Relaxed structures from a DFT study of Cl substituting for Co at the coincidence interface of B20 CoSi(001) with Ta-terminated WC-type TaN(0001)

They can include metastable forms and reference structures, such as a clean host or a free molecule. Learned potentials proposed many of the starting structures, and made any amorphous part.

A slab (ClCo79N63Si80Ta84, net moment 0.9 μB), relaxed in r2SCAN with the first 74 atoms held:
307
Lattice="8.7644 0 0 -4.3822 17.5288 0 0 0 33.45" pbc="T T F"
N 7.292 2.448 13.733
N 1.429 2.474 13.706
N 4.379 2.505 13.719
N -0.018 4.941 13.67
N 2.913 4.954 13.697
N 5.825 4.983 13.695
N -1.473 7.415 13.727
N 1.437 7.44 13.696
N 0.001 9.927 13.716
N 5.828 0.007 13.765
N 4.38 7.473 13.751
N 2.921 9.933 13.775
N 5.842 9.959 13.778
N -1.463 12.439 13.833
N 1.44 12.474 13.785
N 0.008 15.025 13.794
N -1.473 17.503 13.765
N 4.363 17.49 13.776
N 4.381 12.469 13.867
N -2.93 14.991 13.857
N 2.909 14.967 13.851
Ta 2.89 1.722 15.095
Ta 7.297 4.138 15.067
Ta 2.886 6.648 15.109
Ta -1.422 9.074 15.103
Ta 0.023 1.628 15.238
Ta 1.437 4.118 15.25
Ta 4.364 4.226 15.189
Ta 0.008 6.552 15.202
Ta 2.894 11.606 15.223
Ta -1.439 14.159 15.224
Ta -0.01 16.723 15.237
Ta 2.881 16.682 15.194
Ta 5.803 1.726 15.277
Ta 5.821 6.644 15.283
Ta 1.441 9.048 15.258
Ta 4.381 9.159 15.267
Ta 0.008 11.543 15.253
Ta 1.414 14.095 15.29
Ta 5.857 11.592 15.386
Ta 4.412 14.145 15.418
Ta -2.922 16.674 15.365
Co 3.571 2.941 17.19
Co 7.95 3.071 17.195
Co 3.635 7.631 17.232
Co -0.873 7.708 17.216
Si 7.155 0.812 17.318
Si 2.756 5.24 17.264
Si 7.116 5.425 17.272
Si 2.671 0.666 17.35
Si 2.774 9.882 17.358
Si -1.777 9.964 17.398
Co 3.743 12.031 17.443
Co -0.918 12.128 17.419
Co -0.904 16.055 17.429
Co 3.705 16.214 17.409
Si 2.769 14.113 17.507
Si 1.381 12.011 17.594
Si -1.949 14.087 17.613
Si 1.373 16.198 17.593
Si 1.377 7.549 17.685
Si 1.378 2.992 17.815
Si 5.741 3.105 17.772
Co 0.522 5.383 17.993
Co 4.878 5.384 18.036
Si 5.742 7.591 17.963
Co 0.504 9.844 18.002
Co 4.888 0.867 18.053
Co 0.491 0.895 18.177
Co 0.541 14.1 18.211
Si -3.023 16.18 18.212
Co 4.858 9.792 18.264
Si 5.747 11.91 18.281
Co 4.791 14.097 18.467
Ta -0.011 1.605 6.521
Ta 2.911 1.606 6.519
Ta 5.832 1.606 6.52
Ta 1.45 4.12 6.5
Ta 4.372 4.121 6.501
Ta 7.293 4.12 6.5
Ta -0.01 6.638 6.503
Ta 2.912 6.638 6.505
Ta 5.832 6.638 6.506
Ta -1.471 9.15 6.527
Ta 1.452 9.15 6.526
Ta 4.373 9.15 6.53
Ta -0.01 16.633 6.548
Ta -0.009 11.65 6.553
Ta 2.914 11.65 6.557
Ta 5.833 11.65 6.559
Ta -1.471 14.141 6.567
Ta 1.452 14.142 6.565
Ta 4.373 14.141 6.571
Ta -2.932 16.632 6.552
Ta 2.912 16.632 6.551
N 1.449 2.449 7.982
N 4.371 2.449 7.982
N 7.293 2.448 7.982
N -0.011 4.961 7.968
N 2.911 4.962 7.969
N 5.832 4.962 7.97
N -1.471 7.473 7.981
N 1.451 7.473 7.981
N 4.373 7.474 7.984
N -0.009 9.979 8.008
N 2.914 9.98 8.012
N 5.833 9.98 8.014
N -1.471 12.477 8.037
N 1.453 12.477 8.035
N 4.374 12.478 8.041
N -2.932 14.971 8.042
N -0.01 14.971 8.037
N 2.914 14.971 8.04
N -1.472 17.47 8.013
N 1.451 17.47 8.013
N 4.372 17.469 8.015
Ta -0.011 1.618 9.41
Ta 2.91 1.619 9.406
Ta 5.832 1.619 9.409
Ta 1.45 4.126 9.386
Ta 4.371 4.127 9.386
Ta 7.293 4.126 9.384
Ta -0.01 6.635 9.389
Ta 2.912 6.636 9.391
Ta 5.832 6.636 9.394
Ta -1.47 9.142 9.415
Ta 1.452 9.142 9.415
Ta 4.373 9.143 9.423
Ta -0.009 11.644 9.446
Ta -2.932 16.642 9.449
Ta -0.01 16.644 9.441
Ta 2.912 16.643 9.445
Ta 2.914 11.645 9.453
Ta 5.834 11.645 9.458
Ta -1.471 14.144 9.465
Ta 1.452 14.144 9.461
Ta 4.374 14.143 9.473
N 7.291 2.449 10.849
N 1.445 2.458 10.848
N 4.374 2.459 10.848
N -0.008 4.959 10.83
N 2.909 4.96 10.833
N 5.829 4.967 10.833
N -1.474 7.462 10.847
N 1.449 7.468 10.844
N 4.375 7.471 10.854
N -0.005 9.97 10.873
N 2.915 9.971 10.885
N 5.831 9.977 10.888
N -1.473 12.474 10.918
N 1.454 12.477 10.909
N 4.378 12.478 10.93
N -2.933 14.976 10.931
N -0.009 14.978 10.913
N 2.916 14.972 10.923
N -1.475 17.476 10.885
N 1.45 17.483 10.885
N 4.374 17.475 10.892
Ta -0.015 1.62 12.309
Ta 2.909 1.627 12.286
Ta 5.83 1.63 12.315
Ta 1.448 4.129 12.283
Ta 4.371 4.137 12.278
Ta 7.288 4.126 12.259
Ta -0.012 6.624 12.279
Ta 2.912 6.63 12.274
Ta 5.829 6.634 12.3
Ta -1.472 9.128 12.297
Ta 1.456 9.131 12.315
Ta 4.377 9.137 12.333
Ta -0.007 11.636 12.345
Ta 2.91 16.648 12.345
Ta -0.01 16.66 12.341
Ta 2.917 11.637 12.357
Ta 5.835 11.64 12.387
Ta -1.467 14.144 12.376
Ta 1.453 14.145 12.37
Ta 4.375 14.142 12.411
Ta -2.934 16.648 12.371
Co 2.655 4.356 19.349
Co 7.031 4.382 19.323
Si 3.555 2.2 19.439
Si 7.913 2.228 19.433
Si 3.536 6.638 19.42
Si -0.824 6.656 19.404
Co -1.705 8.824 19.432
Co 2.613 8.776 19.385
Co 2.62 17.488 19.427
Si -0.8 11.047 19.535
Co -1.684 17.505 19.516
Si 3.514 11.027 19.579
Co 2.606 13.115 19.559
Si -0.813 15.352 19.622
Si 3.489 15.408 19.64
Co -1.707 13.162 19.661
Si 0.517 4.422 20.178
Si 4.906 4.43 20.197
Si 0.511 8.819 20.218
Si 0.512 0.046 20.335
Si 4.909 0.031 20.29
Co 1.411 2.179 20.327
Co 5.789 2.17 20.292
Co 1.4 6.552 20.299
Co 5.797 6.573 20.287
Si 4.905 8.808 20.311
Co 1.399 10.925 20.43
Si 0.519 13.182 20.376
Co 5.793 10.946 20.45
Si 4.897 13.183 20.492
Co -2.974 15.337 20.506
Co 1.391 15.308 20.476
Co 3.601 3.119 21.575
Co 7.968 3.123 21.563
Si 2.717 5.242 21.627
Si 7.103 5.252 21.621
Co -0.77 7.481 21.589
Co 3.579 7.476 21.595
Si 2.717 0.886 21.703
Si 7.079 0.883 21.686
Si -1.65 9.619 21.697
Si 2.707 9.597 21.716
Co -0.773 11.857 21.724
Co 3.557 11.851 21.724
Co -0.772 16.274 21.726
Co 3.568 16.285 21.715
Si -1.661 14.021 21.818
Si 2.703 14.01 21.796
Si 5.729 3.071 22.449
Si 1.34 3.073 22.455
Co 0.476 5.301 22.513
Co 4.856 5.297 22.502
Si 1.351 7.424 22.48
Si 5.731 7.42 22.463
Co 0.463 0.926 22.558
Co 4.858 0.932 22.568
Co 0.469 9.667 22.562
Co 4.844 9.659 22.584
Si 1.34 11.806 22.578
Si 5.726 11.801 22.586
Si -3.056 16.217 22.577
Si 1.338 16.22 22.574
Co 0.477 14.063 22.66
Co 4.839 14.052 22.659
Co 2.672 4.376 23.793
Co 7.053 4.372 23.781
Co -1.731 8.732 23.798
Co 7.031 0.005 23.866
Si 7.925 2.245 23.878
Si 3.553 2.253 23.883
Si -0.817 6.596 23.897
Si 3.548 6.612 23.875
Co 2.631 8.726 23.859
Co -1.734 13.127 23.918
Co 2.638 13.126 23.917
Co -1.726 17.527 23.858
Si -0.839 10.975 23.953
Si 3.536 10.96 23.968
Si -0.847 15.381 23.974
Si 3.534 15.383 23.971
Si 0.514 0.053 24.73
Si 4.904 0.075 24.745
Co 1.417 2.189 24.685
Co 5.796 2.227 24.712
Si 0.552 4.444 24.715
Si 4.941 4.435 24.686
Co 5.798 6.585 24.7
Si 0.507 8.81 24.7
Si 4.916 8.795 24.731
Co 1.413 6.546 24.818
Co 5.792 10.939 24.766
Co 1.398 10.958 24.779
Si 0.519 13.193 24.795
Si 4.902 13.18 24.789
Co 1.407 15.349 24.788
Co -2.982 15.354 24.786
Co -0.778 3.173 25.973
Co 3.538 3.15 26.011
Co -0.826 7.511 25.974
Co 3.567 7.499 26.006
Si 2.78 5.272 26.094
Co -0.845 11.888 26.055
Co 3.539 11.88 26.063
Co -0.836 16.301 26.05
Co 3.532 16.291 26.052
Si 7.172 5.314 26.226
Si 2.658 0.904 26.302
Si 7.041 0.922 26.279
Si -1.722 9.636 26.307
Si 2.664 9.633 26.317
Si -1.706 14.049 26.32
Si 2.672 14.043 26.33
Co 0.455 0.934 26.841
Co 4.937 5.333 26.826
Co 0.457 9.732 26.838
Co 4.863 0.991 26.851
Si 1.321 3.03 26.857
Si 5.736 3.144 26.88
Si 5.73 7.502 26.889
Si 1.287 7.579 26.939
Co 4.861 9.694 26.877
Si 1.309 11.903 26.93
Si 5.68 11.873 26.937
Co 0.482 14.115 26.91
Co 4.868 14.103 26.906
Si -3.079 16.284 26.925
Si 1.301 16.305 26.933
Cl 1.447 6.782 28.873

A slab (ClCo79N63Si80Ta84, net moment 4.6 μB), relaxed in r2SCAN with the first 74 atoms held:
307
Lattice="8.7644 0 0 -4.3822 17.5288 0 0 0 33.45" pbc="T T F"
N 7.292 2.448 13.733
N 1.429 2.474 13.706
N 4.379 2.505 13.719
N -0.018 4.941 13.67
N 2.913 4.954 13.697
N 5.825 4.983 13.695
N -1.473 7.415 13.727
N 1.437 7.44 13.696
N 0.001 9.927 13.716
N 5.828 0.007 13.765
N 4.38 7.473 13.751
N 2.921 9.933 13.775
N 5.842 9.959 13.778
N -1.463 12.439 13.833
N 1.44 12.474 13.785
N 0.008 15.025 13.794
N -1.473 17.503 13.765
N 4.363 17.49 13.776
N 4.381 12.469 13.867
N -2.93 14.991 13.857
N 2.909 14.967 13.851
Ta 2.89 1.722 15.095
Ta 7.297 4.138 15.067
Ta 2.886 6.648 15.109
Ta -1.422 9.074 15.103
Ta 0.023 1.628 15.238
Ta 1.437 4.118 15.25
Ta 4.364 4.226 15.189
Ta 0.008 6.552 15.202
Ta 2.894 11.606 15.223
Ta -1.439 14.159 15.224
Ta -0.01 16.723 15.237
Ta 2.881 16.682 15.194
Ta 5.803 1.726 15.277
Ta 5.821 6.644 15.283
Ta 1.441 9.048 15.258
Ta 4.381 9.159 15.267
Ta 0.008 11.543 15.253
Ta 1.414 14.095 15.29
Ta 5.857 11.592 15.386
Ta 4.412 14.145 15.418
Ta -2.922 16.674 15.365
Co 3.571 2.941 17.19
Co 7.95 3.071 17.195
Co 3.635 7.631 17.232
Co -0.873 7.708 17.216
Si 7.155 0.812 17.318
Si 2.756 5.24 17.264
Si 7.116 5.425 17.272
Si 2.671 0.666 17.35
Si 2.774 9.882 17.358
Si -1.777 9.964 17.398
Co 3.743 12.031 17.443
Co -0.918 12.128 17.419
Co -0.904 16.055 17.429
Co 3.705 16.214 17.409
Si 2.769 14.113 17.507
Si 1.381 12.011 17.594
Si -1.949 14.087 17.613
Si 1.373 16.198 17.593
Si 1.377 7.549 17.685
Si 1.378 2.992 17.815
Si 5.741 3.105 17.772
Co 0.522 5.383 17.993
Co 4.878 5.384 18.036
Si 5.742 7.591 17.963
Co 0.504 9.844 18.002
Co 4.888 0.867 18.053
Co 0.491 0.895 18.177
Co 0.541 14.1 18.211
Si -3.023 16.18 18.212
Co 4.858 9.792 18.264
Si 5.747 11.91 18.281
Co 4.791 14.097 18.467
Ta -0.011 1.605 6.521
Ta 2.911 1.606 6.519
Ta 5.832 1.606 6.52
Ta 1.45 4.12 6.5
Ta 4.372 4.121 6.501
Ta 7.293 4.12 6.5
Ta -0.01 6.638 6.503
Ta 2.912 6.638 6.505
Ta 5.832 6.639 6.506
Ta -1.471 9.15 6.527
Ta 1.452 9.15 6.526
Ta 4.373 9.15 6.53
Ta -0.01 16.633 6.548
Ta -0.009 11.65 6.553
Ta 2.914 11.65 6.557
Ta 5.833 11.65 6.559
Ta -1.471 14.141 6.567
Ta 1.452 14.141 6.565
Ta 4.373 14.141 6.571
Ta -2.932 16.632 6.552
Ta 2.912 16.632 6.551
N 1.449 2.449 7.982
N 4.371 2.449 7.982
N 7.293 2.448 7.982
N -0.011 4.961 7.968
N 2.911 4.962 7.969
N 5.832 4.963 7.97
N -1.471 7.473 7.981
N 1.451 7.473 7.981
N 4.373 7.474 7.984
N -0.009 9.979 8.008
N 2.914 9.98 8.012
N 5.833 9.98 8.014
N -1.471 12.477 8.037
N 1.453 12.477 8.035
N 4.374 12.478 8.041
N -2.932 14.971 8.042
N -0.01 14.971 8.037
N 2.914 14.971 8.04
N -1.472 17.47 8.013
N 1.451 17.47 8.013
N 4.372 17.469 8.015
Ta -0.011 1.618 9.41
Ta 2.91 1.619 9.406
Ta 5.832 1.619 9.409
Ta 1.45 4.126 9.386
Ta 4.371 4.127 9.386
Ta 7.293 4.126 9.384
Ta -0.01 6.635 9.389
Ta 2.912 6.636 9.391
Ta 5.832 6.636 9.394
Ta -1.47 9.142 9.415
Ta 1.452 9.142 9.415
Ta 4.373 9.143 9.423
Ta -0.009 11.644 9.446
Ta -2.932 16.642 9.449
Ta -0.01 16.644 9.441
Ta 2.912 16.643 9.445
Ta 2.914 11.645 9.453
Ta 5.834 11.645 9.458
Ta -1.471 14.144 9.465
Ta 1.452 14.144 9.46
Ta 4.374 14.143 9.473
N 7.291 2.449 10.849
N 1.445 2.458 10.848
N 4.374 2.459 10.848
N -0.008 4.959 10.83
N 2.909 4.96 10.833
N 5.829 4.967 10.833
N -1.474 7.462 10.847
N 1.449 7.468 10.844
N 4.375 7.471 10.854
N -0.005 9.97 10.873
N 2.915 9.971 10.885
N 5.831 9.977 10.888
N -1.473 12.474 10.918
N 1.453 12.477 10.909
N 4.378 12.478 10.93
N -2.933 14.976 10.931
N -0.009 14.978 10.913
N 2.916 14.972 10.923
N -1.475 17.476 10.885
N 1.45 17.483 10.885
N 4.374 17.475 10.892
Ta -0.015 1.62 12.309
Ta 2.909 1.627 12.286
Ta 5.83 1.63 12.315
Ta 1.448 4.129 12.283
Ta 4.371 4.137 12.278
Ta 7.288 4.126 12.259
Ta -0.012 6.624 12.279
Ta 2.912 6.63 12.274
Ta 5.829 6.634 12.3
Ta -1.472 9.127 12.297
Ta 1.456 9.131 12.315
Ta 4.377 9.137 12.333
Ta -0.007 11.636 12.345
Ta 2.91 16.648 12.345
Ta -0.01 16.66 12.341
Ta 2.917 11.637 12.357
Ta 5.835 11.64 12.387
Ta -1.467 14.144 12.375
Ta 1.453 14.145 12.37
Ta 4.375 14.142 12.411
Ta -2.934 16.648 12.371
Co 2.655 4.358 19.346
Co 7.029 4.381 19.32
Si 3.552 2.2 19.435
Si 7.913 2.229 19.43
Si 3.537 6.643 19.415
Si -0.824 6.659 19.4
Co -1.703 8.827 19.434
Co 2.615 8.785 19.388
Co 2.619 17.486 19.427
Si -0.795 11.045 19.538
Co -1.683 17.502 19.515
Si 3.513 11.03 19.583
Co 2.609 13.117 19.565
Si -0.813 15.349 19.62
Si 3.486 15.405 19.643
Co -1.707 13.156 19.666
Si 0.517 4.422 20.171
Si 4.903 4.433 20.191
Si 0.511 8.823 20.218
Si 0.51 0.045 20.334
Si 4.909 0.029 20.285
Co 1.409 2.178 20.32
Co 5.785 2.168 20.29
Co 1.402 6.56 20.287
Co 5.798 6.575 20.282
Si 4.911 8.813 20.311
Si 0.52 13.177 20.377
Co 1.389 10.922 20.453
Co 5.808 10.947 20.461
Si 4.898 13.182 20.498
Co -2.978 15.338 20.505
Co 1.39 15.298 20.494
Co 3.605 3.121 21.572
Co 7.964 3.122 21.558
Si 2.714 5.246 21.616
Si 7.094 5.252 21.608
Co -0.774 7.486 21.582
Co 3.586 7.477 21.584
Si 2.714 0.885 21.695
Si 7.081 0.881 21.682
Si -1.641 9.613 21.718
Si 2.72 9.6 21.714
Co 3.564 11.85 21.733
Co -0.767 16.275 21.719
Co 3.571 16.279 21.722
Co -0.757 11.857 21.752
Si -1.665 14.027 21.812
Si 2.71 14.003 21.812
Si 1.34 3.067 22.44
Si 5.725 3.068 22.444
Co 0.465 5.292 22.484
Co 4.853 5.303 22.499
Si 1.351 7.428 22.464
Si 5.737 7.432 22.463
Co 0.464 0.925 22.556
Co 4.854 0.931 22.559
Co 0.481 9.671 22.593
Co 4.856 9.659 22.581
Si 1.359 11.798 22.609
Si 5.726 11.793 22.597
Co 0.456 14.057 22.65
Si -3.054 16.218 22.579
Si 1.338 16.226 22.576
Co 4.854 14.052 22.68
Co 2.659 4.369 23.772
Co 7.034 4.371 23.767
Co -1.708 8.728 23.836
Co 2.669 8.732 23.843
Co 2.655 0.004 23.852
Co 7.04 0.014 23.861
Si 7.92 2.247 23.868
Si 3.547 2.254 23.874
Si -0.824 6.599 23.868
Si 3.554 6.602 23.878
Co -1.718 13.114 23.901
Co 2.647 13.129 23.938
Si -0.809 10.955 24.013
Si 3.56 10.987 23.967
Si -0.838 15.397 23.974
Si 3.534 15.384 23.975
Si 0.527 4.415 24.647
Si 0.523 0.072 24.735
Si 4.904 0.083 24.736
Co 1.414 2.209 24.692
Co 5.79 2.22 24.701
Si 4.914 4.437 24.674
Co 1.425 6.557 24.685
Co 5.798 6.58 24.698
Si 4.948 8.794 24.733
Si 0.573 8.807 24.785
Co 5.798 10.97 24.81
Si 0.514 13.207 24.782
Si 4.906 13.187 24.814
Co -2.963 15.347 24.79
Co 1.403 15.384 24.775
Co 1.419 10.923 24.854
Co 7.921 3.138 25.961
Co 3.55 3.153 25.974
Co -0.754 7.504 25.975
Co 3.533 7.505 26.012
Co -0.841 16.322 26.048
Co 3.553 16.314 26.048
Si 2.8 9.635 26.131
Co -0.806 11.874 26.1
Co 3.556 11.871 26.113
Si 2.675 0.939 26.283
Si 7.059 0.937 26.271
Si 2.665 5.271 26.271
Si 7.05 5.282 26.253
Si -1.583 9.629 26.277
Si 2.694 14.099 26.312
Si -1.705 14.068 26.373
Co 0.49 0.984 26.848
Si 1.306 3.136 26.845
Co 0.464 5.283 26.753
Co 4.868 5.347 26.811
Co 4.872 0.998 26.851
Si 5.695 3.158 26.859
Si 5.758 7.482 26.88
Co 4.948 9.687 26.884
Si 1.356 12.061 26.886
Co 4.871 14.123 26.917
Co 0.483 14.165 26.851
Si -3.069 16.309 26.931
Si 1.313 16.33 26.911
Si 1.311 7.356 27.011
Si 5.73 11.91 26.963
Cl 1.436 7.992 29.017

A slab (ClCo79N63Si80Ta84, net moment 1.2 μB), relaxed in r2SCAN with the first 74 atoms held:
307
Lattice="8.7644 0 0 -4.3822 17.5288 0 0 0 33.45" pbc="T T F"
N 7.292 2.448 13.733
N 1.429 2.474 13.706
N 4.379 2.505 13.719
N -0.018 4.941 13.67
N 2.913 4.954 13.697
N 5.825 4.983 13.695
N -1.473 7.415 13.727
N 1.437 7.44 13.696
N 0.001 9.927 13.716
N 5.828 0.007 13.765
N 4.38 7.473 13.751
N 2.921 9.933 13.775
N 5.842 9.959 13.778
N -1.463 12.439 13.833
N 1.44 12.474 13.785
N 0.008 15.025 13.794
N -1.473 17.503 13.765
N 4.363 17.49 13.776
N 4.381 12.469 13.867
N -2.93 14.991 13.857
N 2.909 14.967 13.851
Ta 2.89 1.722 15.095
Ta 7.297 4.138 15.067
Ta 2.886 6.648 15.109
Ta -1.422 9.074 15.103
Ta 0.023 1.628 15.238
Ta 1.437 4.118 15.25
Ta 4.364 4.226 15.189
Ta 0.008 6.552 15.202
Ta 2.894 11.606 15.223
Ta -1.439 14.159 15.224
Ta -0.01 16.723 15.237
Ta 2.881 16.682 15.194
Ta 5.803 1.726 15.277
Ta 5.821 6.644 15.283
Ta 1.441 9.048 15.258
Ta 4.381 9.159 15.267
Ta 0.008 11.543 15.253
Ta 1.414 14.095 15.29
Ta 5.857 11.592 15.386
Ta 4.412 14.145 15.418
Ta -2.922 16.674 15.365
Co 3.571 2.941 17.19
Co 7.95 3.071 17.195
Co 3.635 7.631 17.232
Co -0.873 7.708 17.216
Si 7.155 0.812 17.318
Si 2.756 5.24 17.264
Si 7.116 5.425 17.272
Si 2.671 0.666 17.35
Si 2.774 9.882 17.358
Si -1.777 9.964 17.398
Co 3.743 12.031 17.443
Co -0.918 12.128 17.419
Co -0.904 16.055 17.429
Co 3.705 16.214 17.409
Si 2.769 14.113 17.507
Si 1.381 12.011 17.594
Si -1.949 14.087 17.613
Si 1.373 16.198 17.593
Si 1.377 7.549 17.685
Si 1.378 2.992 17.815
Si 5.741 3.105 17.772
Co 0.522 5.383 17.993
Co 4.878 5.384 18.036
Si 5.742 7.591 17.963
Co 0.504 9.844 18.002
Co 4.888 0.867 18.053
Co 0.491 0.895 18.177
Co 0.541 14.1 18.211
Si -3.023 16.18 18.212
Co 4.858 9.792 18.264
Si 5.747 11.91 18.281
Co 4.791 14.097 18.467
Ta -0.011 1.605 6.521
Ta 2.911 1.606 6.519
Ta 5.832 1.606 6.52
Ta 1.45 4.12 6.5
Ta 4.372 4.121 6.501
Ta 7.293 4.12 6.5
Ta -0.01 6.638 6.503
Ta 2.912 6.638 6.505
Ta 5.832 6.638 6.506
Ta -1.471 9.15 6.527
Ta 1.452 9.15 6.526
Ta 4.373 9.15 6.53
Ta -0.01 16.633 6.548
Ta -0.009 11.65 6.553
Ta 2.914 11.65 6.557
Ta 5.833 11.65 6.559
Ta -1.471 14.141 6.567
Ta 1.452 14.142 6.565
Ta 4.373 14.141 6.571
Ta -2.932 16.632 6.552
Ta 2.912 16.632 6.551
N 1.449 2.449 7.982
N 4.371 2.449 7.982
N 7.293 2.448 7.982
N -0.011 4.961 7.968
N 2.911 4.962 7.969
N 5.832 4.962 7.97
N -1.471 7.473 7.981
N 1.451 7.473 7.981
N 4.373 7.474 7.984
N -0.009 9.979 8.008
N 2.914 9.98 8.012
N 5.833 9.98 8.014
N -1.471 12.477 8.037
N 1.453 12.477 8.035
N 4.374 12.478 8.041
N -2.932 14.971 8.042
N -0.01 14.971 8.037
N 2.914 14.971 8.04
N -1.472 17.47 8.013
N 1.451 17.47 8.013
N 4.372 17.469 8.015
Ta -0.011 1.618 9.41
Ta 2.91 1.619 9.406
Ta 5.832 1.619 9.409
Ta 1.45 4.126 9.386
Ta 4.371 4.127 9.386
Ta 7.293 4.126 9.384
Ta -0.01 6.635 9.389
Ta 2.912 6.636 9.391
Ta 5.832 6.636 9.394
Ta -1.47 9.142 9.415
Ta 1.452 9.142 9.415
Ta 4.373 9.143 9.423
Ta -0.009 11.644 9.446
Ta -2.932 16.642 9.449
Ta -0.01 16.644 9.441
Ta 2.912 16.643 9.445
Ta 2.914 11.645 9.453
Ta 5.834 11.645 9.458
Ta -1.471 14.144 9.465
Ta 1.452 14.144 9.461
Ta 4.374 14.143 9.473
N 7.291 2.449 10.849
N 1.445 2.458 10.848
N 4.374 2.459 10.848
N -0.008 4.959 10.83
N 2.909 4.96 10.833
N 5.829 4.967 10.833
N -1.474 7.462 10.847
N 1.449 7.468 10.844
N 4.375 7.471 10.854
N -0.005 9.97 10.873
N 2.915 9.971 10.885
N 5.831 9.977 10.888
N -1.473 12.474 10.918
N 1.453 12.477 10.909
N 4.378 12.478 10.93
N -2.933 14.976 10.931
N -0.009 14.978 10.913
N 2.916 14.972 10.923
N -1.475 17.475 10.885
N 1.45 17.483 10.885
N 4.374 17.475 10.892
Ta -0.015 1.62 12.309
Ta 2.909 1.627 12.286
Ta 5.83 1.63 12.315
Ta 1.448 4.129 12.283
Ta 4.371 4.137 12.278
Ta 7.288 4.126 12.259
Ta -0.012 6.624 12.279
Ta 2.912 6.63 12.274
Ta 5.829 6.634 12.3
Ta -1.472 9.127 12.297
Ta 1.456 9.131 12.315
Ta 4.377 9.137 12.333
Ta -0.007 11.636 12.345
Ta 2.91 16.648 12.345
Ta -0.01 16.66 12.341
Ta 2.917 11.637 12.357
Ta 5.835 11.64 12.387
Ta -1.467 14.144 12.376
Ta 1.453 14.145 12.37
Ta 4.375 14.142 12.411
Ta -2.934 16.648 12.371
Co 2.655 4.357 19.349
Co 7.031 4.381 19.322
Si 3.553 2.2 19.439
Si 7.912 2.229 19.433
Si 3.536 6.639 19.419
Si -0.824 6.657 19.403
Co -1.704 8.825 19.433
Co 2.614 8.777 19.385
Co 2.619 17.488 19.427
Si -0.799 11.048 19.536
Co -1.685 17.505 19.516
Si 3.515 11.027 19.579
Co 2.607 13.115 19.56
Si -0.813 15.353 19.622
Si 3.489 15.408 19.641
Co -1.706 13.163 19.66
Si 0.517 4.421 20.176
Si 4.905 4.429 20.196
Si 0.511 8.82 20.219
Si 0.511 0.047 20.334
Si 4.908 0.031 20.29
Co 1.409 2.177 20.325
Co 5.787 2.17 20.291
Co 1.4 6.555 20.296
Co 5.798 6.572 20.286
Si 4.909 8.809 20.311
Co 1.4 10.924 20.432
Si 0.519 13.182 20.376
Co 5.795 10.946 20.452
Si 4.898 13.182 20.492
Co -2.975 15.338 20.505
Co 1.391 15.308 20.477
Co 3.599 3.117 21.574
Co 7.964 3.122 21.565
Si 2.717 5.242 21.62
Si 7.1 5.25 21.619
Co -0.774 7.481 21.588
Co 3.585 7.478 21.592
Si 2.713 0.886 21.705
Si 7.075 0.886 21.687
Si -1.649 9.618 21.704
Si 2.711 9.598 21.716
Co -0.774 11.859 21.727
Co 3.559 11.851 21.726
Co -0.774 16.275 21.725
Co 3.568 16.287 21.716
Si -1.661 14.022 21.817
Si 2.703 14.011 21.795
Si 5.725 3.071 22.449
Si 1.334 3.069 22.453
Co 0.473 5.298 22.497
Co 4.856 5.298 22.5
Si 1.352 7.427 22.468
Si 5.736 7.418 22.466
Co 0.455 0.924 22.563
Co 4.854 0.933 22.569
Co 0.469 9.663 22.567
Co 4.855 9.658 22.59
Si 1.34 11.808 22.577
Si 5.73 11.802 22.587
Si -3.055 16.219 22.577
Si 1.335 16.221 22.573
Co 0.476 14.064 22.661
Co 4.841 14.052 22.658
Co 2.666 4.374 23.781
Co 7.047 4.375 23.781
Co -1.727 8.719 23.819
Co 2.655 0.003 23.862
Co 7.027 0.005 23.864
Si 7.922 2.249 23.88
Si 3.544 2.25 23.89
Si -0.818 6.587 23.9
Si 3.56 6.616 23.864
Co 2.647 8.729 23.852
Co -1.73 13.129 23.919
Co 2.64 13.129 23.916
Si -0.836 10.977 23.954
Si 3.54 10.963 23.965
Si -0.846 15.386 23.975
Si 3.533 15.383 23.969
Si 0.512 0.048 24.723
Si 4.9 0.075 24.748
Co 1.415 2.203 24.7
Co 5.789 2.224 24.713
Si 0.552 4.449 24.72
Si 4.936 4.431 24.685
Co 1.416 6.548 24.742
Co 5.797 6.584 24.722
Si 0.514 8.81 24.698
Si 4.915 8.794 24.739
Co 5.801 10.934 24.768
Co 1.399 10.97 24.774
Si 0.52 13.199 24.795
Si 4.907 13.182 24.786
Co -2.98 15.352 24.783
Co 1.406 15.353 24.786
Co -0.761 3.166 25.966
Co 3.516 3.16 26.001
Co -0.807 7.489 26.009
Co 3.556 7.488 26.022
Co 3.525 16.285 26.049
Si 2.776 5.282 26.07
Co -0.843 11.89 26.058
Co 3.547 11.888 26.061
Co -0.838 16.303 26.055
Si 7.159 5.278 26.241
Si 2.657 0.917 26.303
Si 7.041 0.931 26.292
Si -1.712 9.642 26.331
Si 2.691 9.677 26.28
Si 2.674 14.049 26.33
Si -1.702 14.053 26.321
Co 0.455 0.932 26.796
Co 4.924 5.324 26.827
Si 1.349 7.632 26.8
Co 0.479 9.734 26.814
Co 4.86 0.999 26.854
Si 5.741 3.145 26.874
Si 5.729 7.496 26.905
Co 4.872 9.69 26.884
Si 1.313 11.907 26.928
Si 5.686 11.873 26.937
Co 0.485 14.119 26.91
Co 4.872 14.104 26.903
Si -3.085 16.293 26.913
Si 1.301 16.311 26.933
Si 1.297 3.023 26.999
Cl 1.435 3.636 29.01
